Relaxed structures from a DFT study of B on C's site next to a vacancy of C in C (Fd-3m)

They can include metastable forms and reference structures, such as a clean host or a free molecule. Learned potentials proposed many of the starting structures, and made any amorphous part.

A periodic cell (BC254, charge +1), relaxed in HSE06:
255
Lattice="-7.0907 7.0907 7.0907 7.0907 -7.0907 7.0907 7.0907 7.0907 -7.0907" pbc="T T T"
C 6.204 6.204 -6.205
C 7.091 5.317 -5.318
C 5.318 7.091 -5.318
C 6.204 4.432 -4.432
C 4.432 6.205 -4.432
C 3.544 3.546 -3.545
C 7.088 3.546 -3.545
C 5.317 5.319 -3.545
C 3.546 7.092 -3.546
C 2.658 2.659 -2.659
C 6.203 2.659 -2.659
C 4.432 4.432 -2.659
C 7.975 4.432 -2.659
C 2.661 6.207 -2.66
C 6.203 6.205 -2.659
C 4.432 7.978 -2.66
C 2.658 9.75 -2.659
C 3.544 1.773 -1.772
C 7.09 1.774 -1.774
C 10.627 1.768 -1.762
C 1.773 3.547 -1.773
C 5.317 3.545 -1.774
C 8.855 3.555 -1.766
C 3.544 5.319 -1.773
C 7.087 5.32 -1.772
C 5.317 7.092 -1.773
C 3.545 8.864 -1.774
C 1.773 10.636 -1.772
C 2.658 0.886 -0.886
C 6.203 0.887 -0.887
C 9.741 0.888 -0.879
C 0.889 2.661 -0.883
C 4.431 2.659 -0.887
C 7.975 2.657 -0.886
C 2.659 4.432 -0.886
C 6.203 4.43 -0.888
C 0.886 6.206 -0.886
C 4.434 6.204 -0.887
C 2.658 7.977 -0.888
C 0.886 9.752 -0.886
C -0.001 0.001 0
C 3.545 0 0.001
C 7.091 0.003 -0.001
C 10.634 0.001 0.001
C 1.774 1.773 0.002
C 5.317 1.773 0
C 8.859 1.773 0.004
C -0.001 3.547 0.001
C 3.545 3.545 0
C 7.089 3.547 0
C 1.77 5.316 -0.002
C 5.318 5.314 -0.003
C 3.535 7.085 -0.007
C 1.765 8.854 -0.007
C 0 10.636 0.001
C 2.66 -0.889 0.888
C 6.204 -0.884 0.886
C 9.749 -0.886 0.887
C 0.886 0.886 0.886
C 4.431 0.887 0.887
C 7.974 0.888 0.889
C 11.522 0.887 0.887
C -0.887 2.659 0.887
C 2.659 2.659 0.887
C 6.203 2.659 0.886
C 9.748 2.66 0.888
C 0.885 4.432 0.887
C 4.431 4.431 0.886
C 7.976 4.431 0.886
C -0.888 6.207 0.889
C 2.658 6.204 0.886
C 6.202 6.198 0.878
C 0.884 7.977 0.886
C 4.443 7.986 0.899
C -0.887 9.75 0.887
C 2.672 9.753 0.901
C 0.888 11.522 0.888
C 3.475 8.792 1.703
C 3.55 -1.772 1.778
C 10.636 -1.772 1.773
C 1.773 0 1.773
C 5.317 0.002 1.773
C 8.863 0.001 1.772
C 0 1.773 1.773
C 3.545 1.773 1.773
C 7.089 1.774 1.774
C 10.635 1.773 1.773
C -1.773 3.546 1.773
C 1.772 3.545 1.773
C 5.317 3.546 1.773
C 8.863 3.546 1.773
C -0.002 5.319 1.772
C 3.545 5.317 1.773
C 7.09 5.317 1.772
C -1.774 7.092 1.774
C 1.764 7.085 1.763
C 5.322 7.08 1.764
C -0.002 8.864 1.773
C -1.774 10.636 1.773
C 1.772 10.631 1.778
C 6.195 -2.671 2.671
C 9.75 -2.658 2.659
C 0.886 -0.886 2.657
C 4.432 -0.886 2.66
C 7.977 -0.885 2.662
C -0.887 0.886 2.658
C 2.658 0.887 2.659
C 6.203 0.888 2.66
C 9.749 0.887 2.66
C -2.66 2.659 2.659
C 0.885 2.659 2.659
C 4.431 2.659 2.659
C 7.976 2.66 2.66
C -0.887 4.432 2.66
C 2.657 4.431 2.659
C 6.204 4.432 2.659
C -2.66 6.205 2.66
C 0.885 6.204 2.662
C 4.431 6.204 2.659
C -0.888 7.978 2.66
C 2.67 7.986 2.671
C -2.66 9.75 2.659
C 0.885 9.749 2.66
C 5.315 -1.77 3.544
C 8.867 -1.769 3.546
C -0.001 0.001 3.547
C 3.545 0.002 3.546
C 7.089 0.001 3.545
C -1.773 1.773 3.545
C 1.772 1.773 3.545
C 5.318 1.773 3.546
C 8.862 1.773 3.545
C -3.546 3.545 3.545
C -0.002 3.545 3.545
C 3.545 3.546 3.546
C 7.09 3.546 3.546
C -1.773 5.319 3.545
C 1.768 5.314 3.546
C 5.317 5.318 3.545
C -3.546 7.091 3.546
C -0.001 7.092 3.545
C -1.774 8.864 3.546
C 1.77 8.866 3.544
C 3.475 -3.476 3.617
C 7.101 -3.537 3.55
C 1.765 -1.765 3.555
C 3.536 7.08 3.55
C 6.215 -4.387 4.443
C 4.442 -2.671 4.423
C 7.984 -2.651 4.43
C 2.658 -0.884 4.432
C 6.204 -0.886 4.432
C 0.885 0.887 4.431
C 4.432 0.888 4.431
C 7.976 0.887 4.432
C -0.887 2.659 4.431
C 2.658 2.659 4.431
C 6.204 2.66 4.432
C -2.66 4.432 4.432
C 0.883 4.43 4.431
C 4.431 4.432 4.432
C 7.977 4.433 4.432
C -4.433 6.204 4.432
C -0.888 6.205 4.432
C 2.65 6.198 4.43
C 6.202 6.206 4.43
C -2.661 7.977 4.432
C 0.886 7.977 4.432
C 4.386 7.966 4.443
C 2.67 9.739 4.423
C 7.094 -5.314 5.322
C 5.322 -3.537 5.329
C 3.535 -1.765 5.324
C 7.091 -1.771 5.319
C 1.771 0.003 5.319
C 5.317 0.001 5.317
C 8.861 -0.001 5.316
C -0.002 1.774 5.318
C 3.546 1.774 5.317
C 7.089 1.772 5.318
C -1.773 3.546 5.316
C 1.772 3.547 5.317
C 5.318 3.546 5.318
C -3.546 5.317 5.319
C 0 5.32 5.316
C 3.544 5.317 5.318
C 7.09 5.319 5.318
C -5.319 7.091 5.318
C -1.772 7.092 5.318
C 1.77 7.091 5.319
C 5.313 7.087 5.322
C 6.202 -6.202 6.203
C 4.431 -4.431 6.205
C 2.658 -2.659 6.205
C 6.202 -2.651 6.212
C 0.886 -0.886 6.203
C 4.434 -0.885 6.205
C -0.887 0.886 6.205
C 2.661 0.888 6.202
C 6.203 0.887 6.204
C -2.659 2.659 6.204
C 0.886 2.656 6.204
C 4.432 2.66 6.204
C -4.431 4.431 6.207
C -0.887 4.432 6.203
C 2.658 4.431 6.204
C 6.204 4.433 6.205
C -6.205 6.205 6.204
C -2.662 6.204 6.205
C 0.884 6.205 6.205
C 4.43 6.202 6.208
C 5.317 -5.317 7.091
C 3.545 -3.545 7.092
C 1.77 -1.771 7.093
C 5.318 -1.769 7.095
C 0 0 7.089
C 3.544 0.001 7.091
C 7.087 -0.001 7.089
C -1.775 1.775 7.089
C 1.776 1.773 7.087
C 5.317 1.773 7.091
C -3.541 3.541 7.09
C 3.545 3.546 7.091
C 0.005 3.556 7.083
C -5.317 5.317 7.092
C -1.764 5.326 7.084
C 1.774 5.32 7.089
C 5.317 5.317 7.093
C 4.431 -2.658 7.978
C 2.659 -0.886 7.977
C 0.893 0.888 7.969
C 4.432 0.887 7.977
C -0.896 2.648 7.989
C 2.66 2.66 7.976
C -2.662 4.418 7.991
C 0.887 4.432 7.977
C 4.431 4.431 7.978
C -1.702 3.615 8.794
C 3.545 -1.772 8.864
C 1.773 0.001 8.863
C 0.01 1.768 8.855
C 3.544 1.773 8.864
C 1.773 3.545 8.864
C 0.006 5.326 8.854
C 0.889 -0.889 9.749
C -0.875 0.875 9.705
C 2.658 0.887 9.75
C 0.886 2.66 9.75
C -4.418 4.418 9.747
C 2.659 -2.659 9.75
C 1.774 -1.774 10.636
C 0.003 -0.004 10.632
C 1.772 1.773 10.636
B -1.703 1.702 10.707
C 0.884 0.888 11.521

A periodic cell (BC254, net moment 1 μB), relaxed in HSE06:
255
Lattice="-7.0907 7.0907 7.0907 7.0907 -7.0907 7.0907 7.0907 7.0907 -7.0907" pbc="T T T"
C 6.204 6.204 -6.204
C 7.091 5.318 -5.318
C 5.319 7.09 -5.319
C 6.205 4.431 -4.431
C 4.433 6.203 -4.431
C 7.091 3.544 -3.545
C 5.32 5.316 -3.545
C 3.545 7.088 -3.545
C 9.75 2.66 -2.658
C 4.438 4.425 -2.658
C 7.977 4.431 -2.659
C 2.672 6.189 -2.655
C 6.204 6.204 -2.659
C 4.43 7.976 -2.66
C 3.545 1.771 -1.772
C 7.091 1.771 -1.771
C 10.635 1.773 -1.772
C 1.774 3.543 -1.772
C 5.321 3.542 -1.773
C 8.863 3.545 -1.772
C 3.554 5.308 -1.774
C 7.091 5.318 -1.773
C 1.783 7.044 -1.766
C 5.317 7.09 -1.773
C 3.541 8.86 -1.776
C 2.657 0.886 -0.887
C 6.204 0.886 -0.883
C 9.748 0.886 -0.884
C 0.886 2.658 -0.887
C 4.431 2.658 -0.886
C 7.976 2.658 -0.884
C 2.66 4.428 -0.885
C 6.204 4.432 -0.887
C 0.892 6.194 -0.879
C 4.433 6.202 -0.886
C 2.661 7.97 -0.886
C 4.429 9.749 -0.887
C 2.657 11.521 -0.887
C 0 0 0
C 3.543 0 0
C 7.091 0.001 0.007
C 10.637 0 -0.001
C 1.771 1.772 0
C 5.316 1.773 0.001
C 8.861 1.771 0.006
C 0.002 3.545 -0.001
C 3.545 3.544 0.001
C 7.091 3.547 -0.001
C 1.77 5.31 0.006
C 5.318 5.318 0
C 3.547 7.089 0.002
C 1.769 8.861 -0.005
C 5.317 8.863 0
C -0.002 10.638 0.002
C 3.544 10.636 0
C 1.772 12.408 0
C 2.658 -0.886 0.887
C 6.211 -0.879 0.899
C 0.885 0.886 0.886
C 4.424 0.89 0.884
C 7.972 0.882 0.898
C 11.526 0.887 0.882
C 2.655 2.66 0.886
C 6.199 2.664 0.884
C 9.749 2.659 0.885
C 0.886 4.428 0.89
C 4.43 4.434 0.886
C 7.977 4.436 0.882
C -0.886 6.205 0.885
C 2.658 6.203 0.887
C 6.204 6.205 0.886
C 0.885 7.976 0.884
C 4.432 7.977 0.887
C -0.888 9.749 0.887
C 2.657 9.749 0.884
C 0.885 11.523 0.887
C 3.547 -1.771 1.775
C 7.098 -1.767 1.788
C 1.771 0 1.773
C 5.323 0.008 1.788
C 8.86 0 1.786
C -0.001 1.773 1.772
C 3.54 1.776 1.773
C 7.09 1.77 1.786
C 10.642 1.77 1.766
C -1.773 3.546 1.772
C 1.769 3.545 1.775
C 5.314 3.549 1.773
C 8.86 3.552 1.766
C -0.001 5.318 1.773
C 3.543 5.319 1.773
C 7.09 5.319 1.772
C -1.774 7.09 1.773
C 1.771 7.091 1.772
C 5.317 7.091 1.773
C 0 8.863 1.772
C 3.545 8.864 1.772
C -1.772 10.634 1.773
C 1.772 10.636 1.772
C 8.055 -0.967 2.62
C 9.758 0.888 2.649
C 6.123 0.965 2.62
C 7.978 2.668 2.649
C 2.659 -2.658 2.659
C 6.21 -2.658 2.661
C 0.885 -0.886 2.659
C 4.432 -0.88 2.661
C -0.887 0.887 2.659
C 2.656 0.888 2.659
C 0.884 2.659 2.66
C 4.415 2.674 2.658
C -0.887 4.432 2.659
C 2.653 4.436 2.66
C 6.203 4.434 2.659
C -2.659 6.204 2.659
C 0.884 6.206 2.659
C 4.43 6.206 2.659
C -0.886 7.976 2.659
C 2.658 7.978 2.659
C -2.656 9.744 2.66
C 0.886 9.749 2.659
C 3.546 -3.544 3.543
C 7.093 -3.546 3.546
C 1.772 -1.773 3.545
C 5.335 -1.755 3.539
C 8.876 -1.785 3.547
C -0.001 0 3.545
C 3.544 0.002 3.546
C -1.774 1.773 3.545
C 1.77 1.773 3.546
C 5.306 1.786 3.547
C 8.869 1.779 3.498
C -3.545 3.547 3.544
C -0.002 3.546 3.546
C 7.088 3.546 3.545
C 3.536 3.553 3.546
C -1.773 5.318 3.546
C 1.769 5.321 3.546
C 5.315 5.32 3.545
C -3.546 7.09 3.546
C -0.001 7.091 3.546
C 3.544 7.092 3.546
C -1.771 8.86 3.546
C 1.772 8.864 3.545
C -3.538 10.627 3.546
C 4.43 -2.66 4.435
C 7.982 -2.664 4.429
C 2.658 -0.885 4.431
C 0.885 0.887 4.432
C 4.427 0.892 4.429
C -0.888 2.659 4.432
C 2.655 2.661 4.432
C 6.188 2.672 4.435
C 9.749 2.659 4.425
C -2.659 4.433 4.432
C 0.884 4.433 4.433
C 4.424 4.438 4.433
C 7.975 4.431 4.431
C -4.432 6.204 4.432
C -0.887 6.205 4.433
C 2.656 6.207 4.433
C 6.203 6.205 4.431
C -2.659 7.975 4.433
C 0.886 7.977 4.433
C 4.43 7.977 4.432
C -4.43 9.746 4.432
C -0.885 9.747 4.433
C 6.162 -0.928 4.476
B 8.031 0.941 4.492
C 5.319 -3.545 5.316
C 3.545 -1.771 5.316
C 7.103 -1.761 5.304
C 1.771 0.001 5.317
C 5.329 0.013 5.304
C -0.002 1.773 5.318
C 3.542 1.774 5.318
C 7.043 1.784 5.325
C -1.774 3.546 5.319
C 1.77 3.546 5.319
C 8.86 3.542 5.315
C 5.308 3.554 5.317
C -3.545 5.317 5.319
C -0.001 5.319 5.321
C 3.541 5.322 5.318
C 7.09 5.318 5.318
C -5.319 7.09 5.318
C -1.773 7.09 5.321
C 1.771 7.092 5.32
C 5.318 7.091 5.317
C 4.431 -4.432 6.204
C 2.658 -2.659 6.204
C 6.2 -2.662 6.204
C 0.886 -0.885 6.203
C 4.428 -0.89 6.204
C -0.887 0.886 6.204
C 2.657 0.887 6.204
C 6.193 0.893 6.212
C 0.885 2.658 6.204
C 4.428 2.661 6.205
C 7.969 2.661 6.205
C -0.887 4.433 6.208
C 2.657 4.432 6.204
C 6.201 4.434 6.204
C -6.205 6.204 6.204
C -2.658 6.205 6.208
C 0.885 6.205 6.208
C 4.431 6.205 6.204
C 5.32 -5.318 7.088
C 3.545 -3.545 7.089
C 1.772 -1.77 7.088
C 5.319 -1.771 7.088
C -0.001 0 7.09
C 3.545 0.002 7.089
C 7.09 0 7.088
C 1.772 1.772 7.09
C 5.309 1.771 7.097
C -0.001 3.544 7.091
C 3.543 3.545 7.091
C -1.77 5.321 7.098
C 1.773 5.317 7.092
C 5.318 5.319 7.091
C 6.203 -4.431 7.976
C 4.431 -2.659 7.976
C 2.659 -0.887 7.976
C 0.886 0.886 7.977
C 4.428 0.886 7.98
C -0.887 2.659 7.978
C 2.659 2.656 7.977
C -2.658 4.433 7.979
C 0.89 4.425 7.974
C 4.433 4.43 7.977
C 2.664 6.2 7.975
C 3.545 -1.772 8.862
C 1.772 0 8.863
C -0.001 1.772 8.864
C 3.544 1.77 8.865
C -1.771 3.548 8.865
C 1.775 3.54 8.864
C 3.549 5.315 8.864
C 4.432 -4.432 9.748
C 2.658 -2.658 9.748
C 0.886 -0.887 9.749
C -0.887 0.886 9.75
C -2.659 2.66 9.749
C 0.887 2.657 9.75
C 2.673 4.415 9.749
C 2.658 0.885 9.751
C 1.772 -1.773 10.636
C -0.001 0 10.636
C -1.773 1.773 10.636
C 1.773 1.771 10.637
C 0.886 0.885 11.522
C -0.886 2.658 11.522
C 0 1.772 12.408
C -0.886 0.886 13.294

A periodic cell (BC254, charge -1, net moment 2 μB), relaxed in HSE06:
255
Lattice="-7.0907 7.0907 7.0907 7.0907 -7.0907 7.0907 7.0907 7.0907 -7.0907" pbc="T T T"
C 7.09 5.318 -5.319
C 5.319 7.088 -5.319
C 6.204 4.431 -4.431
C 4.432 6.203 -4.431
C 7.09 3.546 -3.544
C 5.318 5.317 -3.544
C 3.545 7.09 -3.545
C 6.203 2.659 -2.657
C 9.748 2.66 -2.66
C 4.432 4.431 -2.657
C 7.977 4.433 -2.658
C 2.659 6.203 -2.659
C 6.205 6.204 -2.658
C 4.432 7.976 -2.66
C 2.66 9.747 -2.658
C 7.091 1.774 -1.772
C 10.634 1.773 -1.773
C 5.32 3.548 -1.768
C 8.865 3.546 -1.774
C 3.546 5.318 -1.772
C 7.093 5.32 -1.77
C 1.773 7.09 -1.773
C 5.319 7.093 -1.774
C 3.545 8.862 -1.773
C 1.771 10.626 -1.764
C 6.203 0.888 -0.886
C 9.748 0.886 -0.886
C 13.293 0.885 -0.886
C 4.432 2.66 -0.886
C 7.978 2.661 -0.885
C 2.661 4.431 -0.886
C 6.21 4.438 -0.878
C 0.887 6.203 -0.886
C 4.433 6.206 -0.885
C 2.658 7.976 -0.886
C 0.886 9.744 -0.881
C 2.658 11.521 -0.886
C 7.09 0.001 0
C 10.633 -0.001 0.003
C 1.773 1.771 -0.004
C 5.32 1.778 0.002
C 8.865 1.772 0.001
C 0.001 3.545 -0.001
C 3.55 3.548 0.002
C 7.103 3.553 0.007
C 1.774 5.317 0
C 5.325 5.331 0.007
C 0 7.088 0.001
C 3.544 7.093 0.001
C 1.771 8.861 0.003
C -0.001 10.635 0
C 1.771 12.409 -0.002
C 6.204 -0.886 0.886
C 9.747 -0.887 0.888
C 0.886 0.886 0.884
C 4.432 0.888 0.885
C 7.977 0.888 0.887
C 11.524 0.883 0.887
C -0.886 2.659 0.886
C 2.661 2.659 0.885
C 6.21 2.668 0.892
C 9.758 2.652 0.888
C 0.887 4.431 0.886
C 4.44 4.438 0.892
C 8.026 4.433 0.887
C -0.887 6.203 0.887
C 2.66 6.204 0.887
C 6.205 6.253 0.887
C 0.886 7.975 0.888
C 4.424 7.985 0.888
C -0.887 9.75 0.887
C 2.656 9.752 0.887
C 0.885 11.523 0.886
C -0.886 13.294 0.886
C 3.544 -1.772 1.771
C 7.09 -1.773 1.772
C 10.635 -1.774 1.773
C 1.773 0 1.771
C 5.318 0.001 1.772
C 8.863 0 1.773
C 0.001 1.772 1.771
C 3.546 1.774 1.773
C 7.093 1.776 1.775
C 10.641 1.767 1.772
C -1.772 3.545 1.772
C 1.774 3.546 1.772
C 8.879 3.537 1.769
C 5.325 3.553 1.785
C 0 5.318 1.772
C 3.548 5.32 1.775
B 7.094 5.322 1.776
C 1.772 7.09 1.773
C 5.309 7.107 1.769
C -0.002 8.863 1.773
C 3.54 8.869 1.772
C -1.773 10.636 1.773
C 1.77 10.638 1.772
C 2.657 -2.657 2.658
C 0.886 -0.886 2.658
C 4.432 -0.886 2.657
C 7.977 -0.887 2.659
C -0.884 0.884 2.658
C 2.659 0.887 2.657
C 6.205 0.888 2.659
C 9.75 0.885 2.659
C -2.654 2.653 2.659
C 0.887 2.659 2.657
C 4.433 2.661 2.66
C 7.978 2.661 2.66
C -0.887 4.432 2.658
C 2.66 4.433 2.659
C 6.205 4.433 2.707
C 9.75 4.424 2.661
C 0.886 6.205 2.659
C 4.433 6.206 2.66
C -0.889 7.976 2.659
C 2.657 7.978 2.659
C 6.197 7.977 2.661
C 0.885 9.75 2.659
C 3.543 -3.542 3.544
C 1.772 -1.772 3.545
C 5.319 -1.773 3.543
C 8.863 -1.774 3.545
C 0.001 -0.001 3.545
C 3.545 0 3.544
C 7.091 0 3.544
C -1.77 1.77 3.544
C 1.773 1.773 3.544
C 5.319 1.772 3.547
C 8.863 1.772 3.545
C -3.537 3.536 3.544
C 0 3.547 3.543
C 3.544 3.546 3.547
C -1.775 5.318 3.544
C 1.772 5.319 3.544
C -0.002 7.091 3.545
C 3.544 7.091 3.545
C -1.776 8.862 3.545
C 1.771 8.864 3.545
C 7.087 3.537 3.561
C 8.902 5.242 3.584
C 5.309 5.315 3.561
C 7.015 7.129 3.584
C 6.202 -4.431 4.43
C 4.433 -2.658 4.428
C 7.977 -2.661 4.431
C 2.66 -0.886 4.43
C 6.206 -0.887 4.429
C 0.887 0.887 4.43
C 4.432 0.886 4.43
C 7.977 0.885 4.432
C -0.885 2.661 4.428
C 2.658 2.66 4.43
C 6.206 2.652 4.44
C -2.659 4.43 4.43
C 0.886 4.434 4.429
C 4.424 4.434 4.44
C 7.979 4.424 4.432
C -0.889 6.205 4.431
C 2.657 6.205 4.432
C 6.197 6.207 4.432
C -2.667 7.973 4.427
C 0.885 7.978 4.432
C 4.428 7.978 4.433
C 7.089 -5.318 5.317
C 5.319 -3.545 5.317
C 8.863 -3.549 5.316
C 3.551 -1.773 5.312
C 7.091 -1.774 5.317
C 1.773 0 5.317
C 5.321 -0.001 5.315
C -0.001 1.778 5.312
C 3.545 1.773 5.316
C 7.09 1.767 5.323
C -1.773 3.546 5.317
C 1.771 3.549 5.315
C 5.316 3.544 5.321
C -3.546 5.317 5.317
C -0.002 5.319 5.317
C 3.54 5.318 5.323
C 7.09 5.318 5.313
C -1.776 7.091 5.316
C 1.771 7.091 5.318
C 5.308 7.089 5.327
C -3.548 8.861 5.315
C 4.433 -4.432 6.204
C 7.976 -4.433 6.203
C 2.667 -2.657 6.197
C 6.205 -2.659 6.204
C 0.888 -0.885 6.206
C 4.437 -0.886 6.198
C -0.884 0.895 6.197
C 2.66 0.888 6.201
C 6.205 0.883 6.206
C -2.66 2.66 6.204
C 0.886 2.665 6.198
C 4.431 2.659 6.205
C -0.887 4.432 6.204
C 2.656 4.433 6.206
C 6.204 4.432 6.203
C -2.66 6.204 6.203
C 0.885 6.205 6.204
C 4.425 6.205 6.21
C 7.974 6.202 6.199
C -4.437 7.973 6.196
C 5.319 -5.319 7.091
C 3.548 -3.547 7.089
C 1.788 -1.776 7.082
C 5.318 -1.773 7.09
C -0.004 0.016 7.082
C 3.554 -0.001 7.081
C -1.774 1.776 7.089
C 1.771 1.782 7.081
C 5.318 1.772 7.091
C -3.547 3.546 7.091
C -0.001 3.546 7.09
C 3.544 3.546 7.091
C -1.773 5.319 7.09
C 1.77 5.318 7.092
C 5.317 5.317 7.091
C -3.547 7.091 7.087
C 7.09 7.089 7.088
C 4.43 -2.659 7.977
C 2.659 -0.884 7.969
C 0.888 0.887 7.969
C 4.432 0.885 7.975
C -0.886 2.658 7.977
C 2.658 2.659 7.975
C -2.659 4.432 7.976
C 0.885 4.431 7.977
C 4.431 4.431 7.977
C -4.433 6.205 7.975
C 1.811 0.039 8.787
C 3.541 -1.773 8.863
C 5.316 -0.001 8.863
C 0 1.768 8.863
C 3.545 1.772 8.862
C -1.774 3.546 8.862
C 1.771 3.543 8.863
C 4.426 -0.889 9.747
C 2.641 0.868 9.737
C -2.665 2.665 9.75
C 0.884 2.654 9.747
C 4.43 2.658 9.749
C -0.886 4.431 9.748
C 2.658 4.43 9.75
C 3.532 -0.008 10.627
C -1.783 1.782 10.634
C 1.764 1.76 10.627
C 0 3.543 10.634
C 3.544 3.542 10.636
C 2.641 -0.899 11.504
C 0.874 0.868 11.504
C 2.654 2.651 11.518
C 1.764 -0.008 12.396
